Relaxed structures from a DFT study of the aqueous half-reaction [VOF3(H2O)2] + H⁺ + e⁻ ⇌ [VF3(OH)(H2O)2]

They can include metastable forms and fragments. Learned potentials proposed many of the starting structures.

A dissolved species (3 F, 5 H, 3 O and 1 V atoms, doublet), relaxed in B3LYP-D4 in a continuum of water:
12
pbc="F F F"
V -0.405 -0.15 -0.621
F -1.409 -0.896 0.656
F -0.755 -1.355 -1.92
F 1.102 0.518 -1.313
O -1.589 1.019 -1.308
O 0.03 1.261 0.947
O 1.066 -1.593 0.204
H -1.654 1.853 -0.81
H 0.947 1.583 0.984
H -0.185 0.963 1.847
H 0.869 -1.929 1.094
H 1.983 -1.275 0.24

A dissolved species (3 F, 3 H, 2 O and 1 V atoms, doublet), relaxed in B3LYP-D4 in a continuum of water:
9
pbc="F F F"
V 0.513 0.229 0.62
F -0.106 -1.011 1.707
F 1.908 0.336 -0.449
F 1.235 1.238 1.924
O -0.209 -1.108 -0.886
O -0.734 1.417 0.19
H -1.332 1.154 -0.534
H -0.167 -0.796 -1.806
H -1.108 -1.46 -0.765

A dissolved species (3 F, 5 H, 3 O and 1 V atoms, doublet), relaxed in B3LYP-D4 in a continuum of water:
12
pbc="F F F"
V 0.051 0.8 -0.426
F 1.347 1.642 -1.383
F -1.148 2.12 -0.778
F 0.573 1.457 1.173
O -0.476 -0.405 -1.594
O -1.425 -0.111 0.879
O 1.526 -0.687 0.146
H -0.636 -1.358 -1.485
H -1.709 -1.014 0.663
H -1.165 -0.129 1.816
H 1.713 -0.708 1.1
H 1.35 -1.607 -0.111

A dissolved species with 12 outer waters (3 F, 29 H, 15 O and 1 V atoms, doublet), relaxed in B3LYP-D4 in a continuum of water:
48
pbc="F F F"
V -1.151 -0.811 -0.707
F -2.042 -1.694 0.564
F -1.591 -1.97 -2.048
F 0.196 -0.046 -1.656
O -2.456 0.348 -1.185
O -0.58 0.451 0.843
O 0.452 -2.165 -0.102
H -2.286 1.295 -0.922
H 0.356 0.792 0.829
H -0.76 0.099 1.757
H 0.318 -2.501 0.829
H 1.354 -1.746 -0.101
O -1.985 2.976 -0.674
H -2.16 3.206 0.251
H -1.002 3.078 -0.782
O 0.038 -2.925 2.44
H -0.389 -2.12 2.818
H 0.851 -3.048 2.952
O -4.693 0.008 0.462
H -3.929 0.109 -0.152
H -5.19 0.836 0.377
O 3.956 -1.148 -2.55
H 4.285 -0.295 -2.872
H 3.099 -1.297 -3.029
O -3.888 -0.584 3.025
H -4.177 -0.328 2.113
H -4.338 0.038 3.617
O 1.56 5.798 -0.574
H 2.526 5.892 -0.586
H 1.299 6.113 0.306
O 2.928 -1.038 -0.068
H 3.367 -1.065 -0.963
H 3.541 -1.472 0.544
O 1.919 1.357 0.666
H 2.342 1.683 1.475
H 2.401 0.528 0.413
O -1.197 -0.58 3.23
H -2.193 -0.568 3.211
H -0.936 -0.1 4.03
O 0.692 3.196 -1.078
H 1.186 2.586 -0.489
H 1.032 4.096 -0.873
O 0.949 -3.961 -2.178
H 0.739 -3.434 -1.373
H 1.755 -4.451 -1.954
O 1.494 -1.627 -3.603
H 1.314 -2.506 -3.191
H 0.994 -1.006 -3.041
